Relaxed surfaces of CSc2Mg4 (R-3m)

Miller indices refer to the conventional cell with roughly a = 3.3 Å, c = 47.3 Å. A slab's termination, or an adsorbate's site, needn't be the most stable one. Unless it was free, the lattice is the bulk crystal's, which may come from another functional.

A (10-17) slab (4 C, 16 Mg and 8 Sc atoms, net moment 2.4 μB), relaxed in r2SCAN:
28
Lattice="3.2896 0 0 -1.6448 17.0659 0 0 0 23.5676" pbc="T T F"
Sc 0 13.48 7.344
Mg 1.645 10.564 7.54
C 1.645 14.852 7.795
Mg 0 7.865 7.865
Mg 1.645 5.168 8.136
Sc 0 16.376 8.198
Mg 0 2.41 8.31
Sc 1.645 14.477 9.997
Mg 0 11.554 10.085
Mg 1.645 8.852 10.359
C 0 15.988 10.426
Mg 0 6.147 10.669
Sc 0 0.402 10.883
Mg 1.645 3.43 10.883
Mg 1.645 12.526 12.685
Sc 0 15.555 12.684
Mg 0 9.809 12.898
C 1.645 17.034 13.142
Mg 1.645 7.104 13.209
Mg 0 4.402 13.482
Sc 1.645 1.48 13.571
Mg 0 13.546 15.257
Mg 1.645 10.788 15.432
Sc 1.645 16.646 15.369
Mg 0 8.092 15.702
C 1.645 1.104 15.773
Mg 1.645 5.393 16.028
Sc 0 2.476 16.223

A (0001) slab (1 C, 4 Mg and 2 Sc atoms, net moment 1.1 μB), relaxed in r2SCAN with the first 2 atoms held:
7
Lattice="3.2896 0 0 -1.6448 2.8489 0 0 0 27.8408" pbc="T T F"
Mg 1.645 0.95 12.595
Mg 0 0 15.166
Mg 0 0 7.428
Mg 0 1.899 10.006
Sc 0 1.899 17.926
C 1.645 0.95 19.18
Sc 0 0 20.367

A (01-18) slab (4 C, 16 Mg and 8 Sc atoms, net moment 2.7 μB), relaxed in r2SCAN:
28
Lattice="3.2896 0 0 0 17.4577 0 0 0 25.3699" pbc="T T F"
Sc 0 12.794 7.471
Mg 0 9.547 8.236
C 1.645 13.495 8.653
Mg 0 6.476 8.881
Mg 0 3.435 9.442
Mg 0 0.305 9.903
Sc 1.645 11.711 10.025
Sc 0 14.355 10.022
Mg 1.645 8.452 10.686
Mg 1.645 5.379 11.308
C 0 12.485 11.357
Mg 1.645 2.188 11.775
Mg 1.645 16.415 12.18
Sc 0 10.571 12.636
Sc 1.645 13.187 12.734
Mg 0 7.343 13.19
Mg 0 4.113 13.595
C 1.645 11.273 14.013
Mg 0 0.921 14.062
Mg 0 15.306 14.684
Sc 1.645 9.403 15.348
Sc 0 12.047 15.344
Mg 1.645 5.995 15.466
Mg 1.645 2.865 15.928
Mg 1.645 17.282 16.489
C 0 10.263 16.717
Mg 1.645 14.211 17.133
Sc 1.645 10.964 17.899

A (0001) slab (1 C, 4 Mg and 2 Sc atoms, net moment 1 μB), relaxed in r2SCAN:
7
Lattice="3.2896 0 0 -1.6448 2.8489 0 0 0 28.045" pbc="T T F"
Mg 0 0 7.423
Mg 0 1.899 9.996
Sc 1.645 0.95 12.8
C 0 0 14.022
Sc 0 1.899 15.245
Mg 1.645 0.95 18.049
Mg 0 0 20.622

A (1 0 -1 40) slab (10 C, 40 Mg and 20 Sc atoms, net moment 12.8 μB), relaxed in r2SCAN with the first 47 atoms held:
70
Lattice="3.2896 0 0 0 41.1084 0 0 0 30.7441" pbc="T T F"
Mg 1.645 13.894 11.642
Mg 0 21.02 11.807
Sc 1.645 28.224 11.782
C 1.645 32.201 12.104
Sc 1.645 36.179 12.426
Mg 1.645 9.4 12.567
Mg 0 16.527 12.731
Mg 1.645 23.652 12.896
Sc 0 30.856 12.872
C 0 34.834 13.193
Mg 1.645 4.907 13.491
Sc 0 38.812 13.515
Mg 0 12.033 13.656
Mg 1.645 19.159 13.82
Mg 0 26.284 13.986
Sc 1.645 33.489 13.961
C 1.645 37.466 14.283
Sc 1.645 0.336 14.604
Mg 0 7.54 14.58
Mg 1.645 14.665 14.745
Mg 0 21.791 14.909
Mg 1.645 28.917 15.075
Sc 0 36.121 15.05
C 0 40.099 15.372
Sc 0 2.968 15.694
Mg 1.645 10.172 15.669
Mg 0 17.298 15.835
Mg 1.645 24.424 15.999
Sc 1.645 38.753 16.14
Mg 0 31.549 16.164
C 1.645 1.623 16.461
Sc 1.645 5.6 16.783
Mg 0 12.805 16.758
Mg 1.645 19.93 16.924
Mg 0 27.056 17.088
Sc 0 0.277 17.229
Mg 1.645 34.182 17.254
C 0 4.255 17.551
Mg 1.645 15.437 17.848
Sc 0 8.233 17.872
Mg 0 22.562 18.013
Mg 1.645 29.688 18.177
Sc 1.645 2.91 18.318
C 1.645 6.887 18.64
Mg 0 18.069 18.937
Sc 1.645 10.865 18.962
Mg 1.645 25.195 19.102
Mg 0 10.836 7.626
Mg 1.645 13.326 8.568
Sc 0 28.134 9.206
Mg 1.645 8.873 9.491
Mg 0 15.858 9.643
C 1.645 26.823 10.011
Sc 1.645 30.881 10.229
Mg 0 11.388 10.634
Mg 1.645 18.428 10.706
Sc 0 25.555 10.729
C 0 29.544 10.95
Sc 0 33.534 11.345
Mg 0 6.891 11.456
Mg 0 32.203 19.286
Sc 0 5.564 19.41
C 0 9.594 19.667
Mg 1.645 20.656 20.026
Mg 0 27.7 20.107
Sc 1.645 8.267 20.443
Mg 0 23.223 21.097
Mg 1.645 30.228 21.25
Mg 1.645 25.754 22.171
Mg 0 28.254 23.106

A (2 0 -2 11) slab (8 C, 32 Mg and 16 Sc atoms, net moment 4.2 μB), relaxed in r2SCAN:
56
Lattice="3.2896 0 0 -1.6448 33.1263 0 0 0 25.6243" pbc="T T F"
Mg 0 8.485 7.632
Sc 1.645 11.355 7.737
Mg 1.645 5.871 7.788
C 0 12.669 8.323
Sc 0 28.106 8.53
Mg 1.645 25.205 8.586
Sc 1.645 14.152 8.854
Mg 0 22.549 8.854
Mg 1.645 19.885 9.09
C 1.645 29.436 9.086
Mg 0 17.175 9.172
Sc 0 30.92 9.613
Mg 0 0.867 9.98
Mg 1.645 3.637 10.054
Mg 0 6.426 10.308
Mg 1.645 9.152 10.272
Sc 0 12.098 10.485
C 1.645 13.56 11.039
Mg 0 25.988 11.178
Sc 1.645 28.878 11.253
Mg 1.645 23.333 11.391
Sc 0 15.006 11.61
Mg 0 20.682 11.658
Mg 1.645 18.003 11.804
C 0 30.35 11.803
Sc 1.645 31.79 12.366
Mg 1.645 1.687 12.633
Mg 0 4.423 12.734
Mg 1.645 7.199 12.89
Mg 0 9.935 12.992
Sc 1.645 12.959 13.258
C 0 14.399 13.822
Mg 1.645 26.745 13.82
Mg 0 24.066 13.967
Sc 0 29.742 14.014
Mg 1.645 21.415 14.233
Sc 1.645 15.87 14.372
Mg 0 18.761 14.447
C 1.645 31.189 14.585
Sc 0 32.65 15.139
Mg 1.645 5.196 15.317
Mg 0 2.47 15.352
Mg 0 7.986 15.571
Mg 1.645 10.755 15.644
Sc 0 13.828 16.011
C 1.645 15.312 16.539
Mg 1.645 24.864 16.534
Mg 0 27.573 16.453
Mg 0 22.2 16.77
Sc 1.645 30.597 16.77
Mg 1.645 19.543 17.038
Sc 0 16.642 17.094
C 0 32.079 17.302
Mg 0 5.751 17.837
Sc 0 0.268 17.888
Mg 1.645 3.138 17.992

A (1 0 -1 10) slab (5 C, 20 Mg and 10 Sc atoms, net moment 2.8 μB), relaxed in r2SCAN:
35
Lattice="3.2896 0 0 0 18.364 0 0 0 26.5742" pbc="T T F"
Sc 0 15.577 7.975
Mg 0 6.313 8.142
C 1.645 17.002 8.242
Mg 1.645 3.47 8.332
Mg 1.645 12.562 8.372
Sc 0 0.206 8.465
Mg 0 9.755 8.803
Mg 1.645 7.643 10.498
Sc 1.645 16.898 10.474
C 0 0.096 10.716
Mg 0 4.774 10.838
Mg 0 13.889 10.806
Sc 1.645 1.63 10.995
Mg 1.645 11.071 11.201
Mg 0 8.952 12.914
Sc 0 18.303 13.005
C 1.645 1.473 13.287
Mg 1.645 6.107 13.278
Mg 1.645 15.204 13.296
Sc 0 3.008 13.569
Mg 0 12.358 13.66
Mg 1.645 10.239 15.373
Sc 1.645 1.316 15.579
Mg 0 16.537 15.737
Mg 0 7.421 15.769
C 0 2.85 15.858
Sc 1.645 4.412 16.1
Mg 1.645 13.667 16.076
Mg 0 11.556 17.772
Sc 0 2.74 18.11
Mg 1.645 8.748 18.202
Mg 1.645 17.84 18.242
C 1.645 4.308 18.332
Mg 0 14.997 18.432
Sc 0 5.734 18.6

A (1 0 -1 10) slab (8 C, 32 Mg and 16 Sc atoms, net moment 4.9 μB), relaxed in r2SCAN:
56
Lattice="3.2896 0 0 0 18.364 0 0 0 33.8893" pbc="T T F"
Mg 0 5.901 7.815
Mg 1.645 3.184 8.111
Sc 0 15.446 8.111
C 1.645 16.875 8.3
Sc 0 0.085 8.435
Mg 1.645 12.642 8.873
Mg 0 10.021 9.522
Mg 1.645 7.371 10.086
Sc 1.645 16.877 10.533
Mg 0 4.614 10.598
C 0 0.071 10.69
Sc 1.645 1.606 10.918
Mg 0 14.059 11.225
Mg 1.645 11.409 11.892
Mg 0 8.734 12.489
Mg 1.645 6.004 12.985
Sc 0 18.343 12.982
C 1.645 1.506 13.198
Sc 0 3.049 13.435
Mg 1.645 15.473 13.638
Mg 0 12.806 14.264
Mg 1.645 10.141 14.884
Mg 0 7.422 15.407
Sc 1.645 1.415 15.477
C 0 2.953 15.699
Sc 1.645 4.495 15.925
Mg 0 16.887 16.06
Mg 1.645 14.197 16.636
Mg 0 11.533 17.253
Mg 1.645 8.843 17.829
Sc 0 2.871 17.965
C 1.645 4.413 18.19
Sc 0 5.951 18.413
Mg 1.645 18.308 18.482
Mg 0 15.589 19.005
Mg 1.645 12.924 19.625
Mg 0 10.256 20.252
Sc 1.645 4.317 20.455
C 0 5.86 20.691
Mg 0 1.362 20.904
Sc 1.645 7.387 20.907
Mg 1.645 16.995 21.401
Mg 0 14.321 21.998
Mg 1.645 11.671 22.664
Sc 0 5.759 22.971
C 1.645 7.295 23.199
Mg 1.645 2.752 23.291
Sc 0 8.853 23.357
Mg 0 18.358 23.803
Mg 1.645 15.708 24.368
Mg 0 13.087 25.017
Sc 1.645 7.281 25.454
C 0 8.855 25.589
Mg 0 4.182 25.778
Sc 1.645 10.284 25.778
Mg 1.645 1.465 26.074

A (10-14) slab (4 C, 16 Mg and 8 Sc atoms, net moment 2.4 μB), relaxed in r2SCAN with the first 10 atoms held:
28
Lattice="3.2896 0 0 0 16.1706 0 0 0 25.6576" pbc="T T F"
Mg 1.645 12.505 10.857
Sc 0 15.427 11.127
C 1.645 0.669 11.763
Sc 0 2.082 12.399
Mg 1.645 5.004 12.669
Mg 0 7.727 12.988
Mg 1.645 10.451 13.307
Mg 0 13.174 13.626
Sc 1.645 16.096 13.897
C 0 1.338 14.532
Mg 0 6.699 7.794
Mg 1.645 9.3 7.92
Mg 0 11.957 8.181
Sc 1.645 14.811 8.342
C 0 16.094 8.993
Sc 1.645 1.377 9.591
Mg 0 4.358 9.969
Mg 1.645 7.115 10.372
Mg 0 9.806 10.576
Sc 1.645 2.757 15.194
Mg 0 5.621 15.369
Mg 1.645 8.34 15.699
Mg 0 11.039 15.996
Mg 1.645 13.784 16.27
Sc 0 0.602 16.692
C 1.645 2.051 17.315
Mg 1.645 6.108 17.95
Sc 0 3.32 17.984

A (1 0 -1 37) slab (9 C, 36 Mg and 18 Sc atoms, net moment 9 μB), relaxed in r2SCAN with the first 39 atoms held:
63
Lattice="3.2896 0 0 -1.6448 38.4914 0 0 0 30.0869" pbc="T T F"
Mg 1.645 14.487 11.736
Sc 0 34.141 11.988
Mg 0 21.605 12.103
Sc 1.645 28.807 12.283
Mg 1.645 9.969 12.534
C 1.645 32.774 12.717
Mg 0 17.088 12.9
Sc 1.645 36.741 13.151
Mg 1.645 5.452 13.33
Mg 1.645 24.206 13.267
Sc 0 31.408 13.446
Mg 0 12.57 13.697
C 0 35.375 13.88
Mg 1.645 19.688 14.063
Sc 1.645 0.85 14.314
Mg 0 26.806 14.43
Mg 0 8.052 14.493
Sc 1.645 34.008 14.609
Mg 1.645 15.17 14.861
C 1.645 37.975 15.043
Mg 0 22.289 15.226
Sc 0 3.451 15.478
Mg 1.645 29.407 15.593
Mg 1.645 10.653 15.657
Sc 0 36.609 15.773
Mg 0 17.771 16.024
C 1.645 2.084 16.207
Mg 1.645 24.889 16.39
Sc 1.645 6.051 16.641
Mg 0 13.253 16.82
Mg 0 32.007 16.757
Sc 0 0.718 16.936
Mg 1.645 20.371 17.187
C 0 4.685 17.37
Mg 0 27.49 17.553
Sc 0 8.652 17.804
Mg 1.645 15.854 17.983
Sc 1.645 3.318 18.099
Mg 0 22.972 18.351
Mg 0 11.555 7.647
Mg 1.645 14.014 8.645
Sc 1.645 26.128 8.581
C 0 24.79 9.334
Mg 1.645 9.528 9.439
Sc 0 28.821 9.658
Mg 0 16.52 9.788
Sc 1.645 23.494 9.99
C 1.645 27.48 10.368
Mg 0 12.006 10.655
Sc 1.645 31.514 10.821
Mg 1.645 19.107 10.884
Sc 0 26.106 11.171
Mg 0 7.489 11.356
C 0 30.148 11.506
C 1.645 7.355 18.471
Mg 1.645 29.971 18.732
Sc 0 6.003 19.208
Mg 0 18.418 19.151
Mg 1.645 25.451 19.43
Mg 1.645 20.944 20.299
Mg 0 27.942 20.64
Mg 0 23.447 21.436
Mg 1.645 25.915 22.446

A (10-14) slab (4 C, 16 Mg and 8 Sc atoms, net moment 2.1 μB), relaxed in r2SCAN:
28
Lattice="3.2896 0 0 0 16.1706 0 0 0 25.6579" pbc="T T F"
Mg 1.645 10.096 7.693
Mg 0 7.492 7.805
Sc 0 12.949 7.938
C 1.645 14.215 8.625
Sc 0 15.646 9.281
Mg 1.645 2.457 9.871
Mg 0 5.17 10.005
Mg 1.645 7.895 10.347
Mg 0 10.567 10.354
Sc 1.645 13.462 10.73
C 0 14.867 11.408
Sc 1.645 0.086 12.097
Mg 0 3.043 12.563
Mg 1.645 5.726 12.701
Mg 0 8.437 12.957
Mg 1.645 11.12 13.095
Sc 0 14.077 13.561
C 1.645 15.466 14.25
Sc 0 0.701 14.928
Mg 1.645 3.596 15.304
Mg 0 6.268 15.311
Mg 1.645 8.993 15.653
Mg 0 11.706 15.787
Sc 1.645 14.687 16.376
C 0 16.118 17.033
Sc 1.645 1.214 17.72
Mg 1.645 6.671 17.853
Mg 0 4.067 17.965

A (1 0 -1 34) slab (9 C, 36 Mg and 18 Sc atoms, net moment 8.8 μB), relaxed in r2SCAN with the first 38 atoms held:
63
Lattice="3.2896 0 0 0 35.9097 0 0 0 30.5665" pbc="T T F"
Mg 1.645 15.152 11.84
C 0 30.836 12.166
Mg 0 22.254 12.438
Mg 1.645 10.611 12.491
Sc 0 34.787 12.728
Sc 1.645 29.447 12.85
Mg 1.645 6.07 13.141
Mg 0 17.714 13.087
C 1.645 33.398 13.413
Mg 0 13.172 13.738
Mg 1.645 24.816 13.685
Sc 1.645 1.439 13.975
Sc 0 32.008 14.097
Mg 1.645 20.275 14.334
Mg 0 8.631 14.388
C 0 0.049 14.66
Mg 0 27.377 14.932
Mg 1.645 15.734 14.985
Sc 0 4 15.222
Sc 1.645 34.57 15.344
Mg 1.645 11.193 15.635
Mg 0 22.837 15.581
C 1.645 2.611 15.907
Mg 0 18.295 16.232
Mg 1.645 29.939 16.179
Sc 1.645 6.562 16.469
Sc 0 1.221 16.591
Mg 1.645 25.398 16.828
Mg 0 13.754 16.882
C 0 5.172 17.154
Mg 0 32.5 17.426
Mg 1.645 20.856 17.479
Sc 0 9.123 17.716
Sc 1.645 3.783 17.838
Mg 1.645 16.316 18.129
Mg 0 27.959 18.075
C 1.645 7.734 18.401
Mg 0 23.418 18.726
Mg 0 12.369 7.656
Sc 0 24.293 7.812
C 1.645 22.931 8.515
Mg 1.645 14.796 8.736
Sc 1.645 26.941 8.978
Sc 0 21.61 9.136
Mg 1.645 10.28 9.378
C 0 25.593 9.641
Mg 0 17.314 9.888
Sc 0 29.603 10.235
Sc 1.645 24.178 10.396
Mg 0 12.713 10.675
C 1.645 28.219 10.864
Mg 0 8.176 11.23
Mg 1.645 19.701 11.244
Sc 1.645 32.21 11.486
Sc 0 26.823 11.595
Sc 0 6.408 19.059
Mg 1.645 30.397 19.336
Mg 0 18.84 19.373
Mg 1.645 25.864 19.883
Mg 1.645 21.326 20.605
Mg 0 28.31 21.175
Mg 0 23.795 21.827
Mg 1.645 26.221 22.907

A (0 2 -2 13) slab (8 C, 32 Mg and 16 Sc atoms, net moment 5.8 μB), relaxed in r2SCAN:
56
Lattice="3.2896 0 0 1.6448 33.7733 0 0 0 26.8434" pbc="T T F"
Sc 3.29 13.289 7.634
Mg 3.29 10.106 8.594
Sc 1.645 29.726 8.683
C 1.645 14.059 8.771
Mg 3.29 21.3 8.991
Mg 3.29 7.091 9.423
Mg 1.645 26.538 9.628
Mg 3.29 18.328 9.725
C 3.29 30.489 9.824
Sc 3.29 15.002 10.085
Mg 3.29 4.101 10.161
Sc 1.645 12.371 10.26
Mg 1.645 23.477 10.389
Mg 3.29 1.018 10.811
Mg 1.645 9.168 11.11
Sc 1.645 31.423 11.143
Sc 3.29 28.786 11.292
Mg 1.645 20.362 11.445
C 3.29 13.232 11.54
Mg 1.645 6.145 11.911
Mg 1.645 17.195 12.122
Mg 3.29 25.547 12.122
Mg 1.645 3.005 12.569
C 1.645 29.627 12.582
Sc 3.29 11.397 12.931
Sc 1.645 14.013 12.875
Mg 3.29 22.517 12.97
Mg 3.29 33.597 13.17
Mg 3.29 8.212 13.673
Mg 3.29 19.292 13.873
Sc 3.29 30.411 13.913
Sc 1.645 27.796 13.968
Mg 3.29 5.03 14.274
C 1.645 12.182 14.261
Mg 3.29 16.261 14.722
Mg 1.645 24.613 14.721
Mg 3.29 1.89 14.932
C 3.29 28.577 15.304
Mg 1.645 21.447 15.399
Sc 3.29 13.022 15.551
Sc 1.645 10.386 15.701
Mg 1.645 32.64 15.733
Mg 1.645 7.017 16.032
Mg 1.645 18.331 16.454
Sc 1.645 29.438 16.583
Mg 1.645 3.934 16.682
Sc 3.29 26.807 16.759
C 3.29 11.319 17.02
Mg 3.29 23.481 17.119
Mg 1.645 15.271 17.215
Mg 1.645 0.944 17.42
Mg 3.29 20.508 17.852
C 1.645 27.75 18.072
Sc 1.645 12.082 18.161
Mg 3.29 31.702 18.25
Sc 3.29 28.52 19.209

A (1 0 -1 13) slab (5 C, 20 Mg and 10 Sc atoms, net moment 2.6 μB), relaxed in r2SCAN:
35
Lattice="3.2896 0 0 -1.6448 19.9865 0 0 0 25.8171" pbc="T T F"
Mg 0 15.706 7.782
Mg 0 2.669 8.244
Sc 1.645 9.667 8.341
Sc 1.645 12.69 8.343
C 0 11.113 8.382
Mg 1.645 0.098 8.973
Mg 0 6.856 9.22
Mg 1.645 17.472 9.823
Mg 1.645 4.334 10.277
Sc 0 11.379 10.602
C 1.645 12.949 10.585
Sc 0 14.498 10.638
Mg 0 1.755 11.253
Mg 1.645 8.574 11.463
Mg 0 19.119 12.082
Mg 0 5.991 12.404
Sc 1.645 13.146 12.875
C 0 14.708 12.909
Sc 1.645 16.269 12.942
Mg 1.645 3.437 13.413
Mg 0 10.296 13.735
Mg 0 0.854 14.354
Mg 1.645 7.673 14.565
Sc 0 14.917 15.179
C 1.645 16.466 15.232
Sc 0 18.036 15.215
Mg 0 5.094 15.541
Mg 1.645 11.943 15.994
Mg 1.645 2.572 16.598
Mg 0 9.331 16.844
C 0 18.302 17.435
Sc 1.645 16.725 17.474
Sc 1.645 19.748 17.476
Mg 1.645 6.759 17.573
Mg 0 13.709 18.035

A (01-15) slab (4 C, 16 Mg and 8 Sc atoms, net moment 3.2 μB), relaxed in r2SCAN:
28
Lattice="3.2896 0 0 1.6448 16.4196 0 0 0 25.6072" pbc="T T F"
Sc 3.29 13.813 7.508
Mg 1.645 5.445 8.349
C 1.645 14.647 8.6
Mg 3.29 10.699 8.664
Mg 1.645 2.527 9.275
Mg 3.29 7.699 9.616
Sc 3.29 15.663 9.854
Sc 1.645 13.048 10.183
Mg 3.29 4.663 10.86
Mg 1.645 9.872 11.213
C 3.29 13.977 11.414
Mg 3.29 1.551 11.743
Mg 1.645 6.903 12.254
Sc 1.645 14.84 12.696
Sc 3.29 12.233 12.911
Mg 1.645 3.75 13.353
Mg 3.29 9.102 13.864
C 1.645 13.096 14.193
Mg 1.645 0.781 14.394
Mg 3.29 5.99 14.747
Sc 3.29 14.024 15.425
Sc 1.645 11.41 15.753
Mg 3.29 2.954 15.991
Mg 1.645 8.126 16.332
Mg 1.645 16.373 16.943
C 3.29 12.425 17.008
Mg 1.645 5.208 17.258
Sc 1.645 13.26 18.099

A (1 0 -1 25) slab (7 C, 28 Mg and 14 Sc atoms, net moment 6.6 μB), relaxed in r2SCAN:
49
Lattice="3.2896 0 0 -1.6448 28.4722 0 0 0 26.0519" pbc="T T F"
Mg 0 15.437 7.524
Mg 0 10.842 7.727
Sc 1.645 24.847 7.831
C 0 23.403 8.363
Sc 1.645 22.013 8.808
Mg 1.645 17.752 8.908
Mg 1.645 13.19 9.036
Mg 1.645 8.604 9.201
Sc 0 27.362 9.334
Mg 1.645 3.917 9.412
C 1.645 25.917 9.8
Sc 0 24.411 10.377
Mg 0 15.481 10.611
Mg 0 19.802 10.607
Mg 0 6.324 10.784
Mg 0 10.967 10.791
Sc 0 1.405 10.936
C 0 28.372 11.378
Sc 1.645 26.898 11.897
Mg 1.645 22.103 12.121
Mg 1.645 13.274 12.247
Mg 1.645 17.659 12.22
Mg 1.645 8.669 12.379
Sc 1.645 3.834 12.571
C 0 2.343 13.026
Sc 1.645 0.851 13.481
Mg 0 24.488 13.673
Mg 0 15.499 13.832
Mg 0 19.883 13.805
Mg 0 11.055 13.931
Sc 0 6.26 14.155
C 1.645 4.786 14.674
Sc 0 3.281 15.116
Mg 1.645 22.19 15.261
Mg 1.645 26.834 15.268
Mg 1.645 13.356 15.445
Mg 1.645 17.677 15.441
Sc 1.645 8.747 15.675
C 0 7.241 16.252
Mg 1.645 0.769 16.64
Sc 1.645 5.796 16.718
Mg 0 24.554 16.851
Mg 0 19.968 17.016
Mg 0 15.406 17.144
Sc 0 11.145 17.244
C 1.645 9.755 17.689
Sc 0 8.311 18.221
Mg 1.645 22.315 18.325
Mg 1.645 17.72 18.528

A (0 1 -1 11) slab (5 C, 20 Mg and 10 Sc atoms, net moment 3.1 μB), relaxed in r2SCAN with the first 13 atoms held:
35
Lattice="3.2896 0 0 1.6448 18.8726 0 0 0 27.3271" pbc="T T F"
Mg 3.29 5.554 12.24
Sc 3.29 8.918 12.195
Mg 3.29 2.361 12.398
Mg 1.645 18.039 12.556
Mg 1.645 14.846 12.714
Sc 1.645 11.482 12.759
C 1.645 9.412 13.664
Mg 1.645 3.977 14.613
Sc 1.645 7.341 14.568
Mg 1.645 0.784 14.771
Mg 3.29 16.462 14.929
Sc 3.29 9.905 15.132
Mg 3.29 13.269 15.087
Sc 3.29 12.139 7.481
C 1.645 12.484 8.79
Sc 1.645 10.474 9.803
Mg 1.645 7.054 10.042
Mg 1.645 3.821 10.179
Mg 1.645 0.668 10.327
Sc 3.29 13.08 10.303
Mg 3.29 16.403 10.511
C 3.29 11.005 11.242
C 3.29 7.813 16.064
Mg 3.29 2.466 16.884
Mg 1.645 18.172 16.981
Sc 3.29 5.789 17.102
Mg 1.645 14.995 17.133
Mg 1.645 11.778 17.307
Sc 1.645 8.394 17.494
C 1.645 6.439 18.588
Mg 1.645 0.939 19.028
Mg 3.29 16.681 19.193
Mg 3.29 13.524 19.328
Mg 3.29 10.33 19.54
Sc 3.29 6.952 19.861

A (02-27) slab (8 C, 32 Mg and 16 Sc atoms, net moment 6.2 μB), relaxed in r2SCAN with the first 28 atoms held:
56
Lattice="3.2896 0 0 1.6448 32.1313 0 0 0 27.265" pbc="T T F"
Sc 3.29 16.182 11.453
Mg 1.645 2.932 11.563
Mg 1.645 21.612 11.631
Mg 3.29 8.162 11.699
C 1.645 30.953 11.665
Mg 3.29 26.842 11.766
Sc 1.645 13.591 11.876
Sc 3.29 31.953 12.847
Mg 3.29 5.252 13.024
Mg 1.645 18.703 12.957
C 3.29 14.592 13.058
Mg 3.29 23.933 13.092
Mg 1.645 10.481 13.16
Sc 1.645 29.362 13.27
Sc 1.645 15.593 14.241
Mg 3.29 2.343 14.351
Mg 3.29 21.023 14.418
Mg 1.645 7.573 14.486
C 3.29 30.363 14.452
Mg 1.645 26.252 14.553
Sc 3.29 13.002 14.663
Sc 1.645 31.364 15.634
Mg 3.29 18.114 15.744
Mg 1.645 4.662 15.812
C 1.645 14.003 15.846
Mg 3.29 9.892 15.947
Mg 1.645 23.344 15.879
Sc 3.29 28.773 16.057
Sc 1.645 30.471 7.77
Mg 3.29 6.559 7.886
C 3.29 31.394 8.791
Mg 3.29 3.632 8.999
Mg 1.645 8.863 9.066
Mg 3.29 22.221 9.123
Sc 3.29 14.218 9.181
Mg 1.645 27.462 9.17
Sc 3.29 0.385 9.949
C 1.645 15.094 10.227
Mg 1.645 5.881 10.429
Mg 3.29 11.14 10.433
Mg 3.29 19.343 10.355
Mg 1.645 24.535 10.363
Sc 3.29 29.937 10.499
Mg 1.645 1.692 16.951
Sc 3.29 15.023 17.011
Mg 1.645 20.422 17.146
Mg 3.29 6.892 17.156
Mg 3.29 25.613 17.155
C 1.645 29.863 17.284
Sc 1.645 12.442 17.562
Mg 1.645 17.495 18.34
Sc 3.29 30.734 18.332
Mg 3.29 22.735 18.387
Mg 1.645 9.148 18.451
C 3.29 13.565 18.717
Sc 1.645 14.487 19.742

A (1 0 -1 19) slab (6 C, 24 Mg and 12 Sc atoms, net moment 5.7 μB), relaxed in r2SCAN with the first 24 atoms held:
42
Lattice="3.2896 0 0 -1.6448 23.929 0 0 0 30.2714" pbc="T T F"
Sc 0 22.71 11.79
Mg 1.645 11.062 12.15
Mg 1.645 15.616 12.705
Sc 0 3.968 13.064
Mg 1.645 20.169 13.261
C 1.645 2.448 13.363
Mg 0 8.657 13.465
Sc 0 0.929 13.662
Mg 0 13.21 14.021
Mg 0 17.764 14.576
Sc 1.645 6.116 14.935
Mg 0 22.317 15.132
C 0 4.596 15.234
Mg 1.645 10.805 15.336
Sc 1.645 3.077 15.533
Mg 1.645 15.358 15.892
Mg 1.645 19.912 16.447
Sc 0 8.264 16.807
Mg 0 0.536 17.003
C 1.645 6.745 17.105
Mg 0 12.953 17.207
Sc 0 5.225 17.404
Mg 0 17.506 17.764
Mg 0 22.06 18.319
Sc 0 21.234 7.482
C 1.645 19.743 7.824
Sc 0 18.314 8.099
Sc 1.645 23.496 9.288
Mg 1.645 15.863 9.551
C 0 22.009 9.581
Sc 1.645 20.462 9.958
Mg 0 13.522 10.906
Sc 1.645 1.798 11.182
C 0 0.297 11.438
Mg 0 17.991 11.399
Mg 1.645 2.519 18.814
Mg 1.645 15.037 19.054
Mg 1.645 19.561 19.525
Mg 0 0.114 20.188
Mg 0 17.086 20.88
Mg 0 21.57 21.431
Mg 1.645 19.144 22.567

A (10-11) slab (4 C, 16 Mg and 8 Sc atoms, net moment 2.4 μB), relaxed in r2SCAN with the first 10 atoms held:
28
Lattice="3.2896 0 0 -1.6448 15.7468 0 0 0 25.9596" pbc="T T F"
Sc 1.645 14.64 11.074
Mg 1.645 6.732 11.552
C 1.645 0.172 11.948
Mg 0 9.358 12.345
Sc 0 1.451 12.822
Mg 1.645 11.982 13.137
Mg 1.645 4.28 13.603
Sc 0 14.812 13.918
Mg 0 6.904 14.395
C 0 0.344 14.792
Mg 1.645 11.81 7.741
Sc 0 14.547 8.205
Mg 1.645 4.323 8.307
Mg 0 6.843 8.848
C 1.645 15.669 9.087
Mg 1.645 9.329 9.645
Sc 1.645 1.265 9.909
Mg 0 11.886 10.382
Mg 0 4.102 10.892
Mg 1.645 9.513 15.037
Sc 1.645 1.64 15.66
Mg 0 12.156 15.905
Mg 0 4.39 16.408
Sc 1.645 15.015 16.797
Mg 1.645 6.962 17.12
C 1.645 0.619 17.668
Mg 0 9.514 17.653
Sc 0 1.785 18.418

A (01-12) slab (4 C, 16 Mg and 8 Sc atoms, net moment 2.3 μB), relaxed in r2SCAN:
28
Lattice="3.2896 0 0 0 15.8324 0 0 0 25.5639" pbc="T T F"
Sc 0 14.4 7.491
Mg 1.645 9.058 8.107
Mg 0 3.922 8.481
C 1.645 15.388 8.45
Mg 0 11.491 9.005
Sc 0 0.754 9.519
Mg 1.645 6.29 9.533
Sc 1.645 14.05 10.261
Mg 0 8.678 10.713
Mg 1.645 3.362 11.052
C 0 15.178 11.332
Mg 1.645 11.109 11.753
Mg 0 5.825 12.196
Sc 1.645 0.411 12.453
Sc 0 13.713 13.111
Mg 1.645 8.299 13.368
Mg 0 3.014 13.811
C 1.645 14.778 14.232
Mg 0 10.762 14.511
Mg 1.645 5.446 14.851
Sc 0 0.074 15.303
Mg 0 7.833 16.031
Sc 1.645 13.37 16.045
Mg 1.645 2.633 16.559
Mg 1.645 10.201 17.083
C 0 14.568 17.114
Mg 0 5.066 17.457
Sc 1.645 15.556 18.073
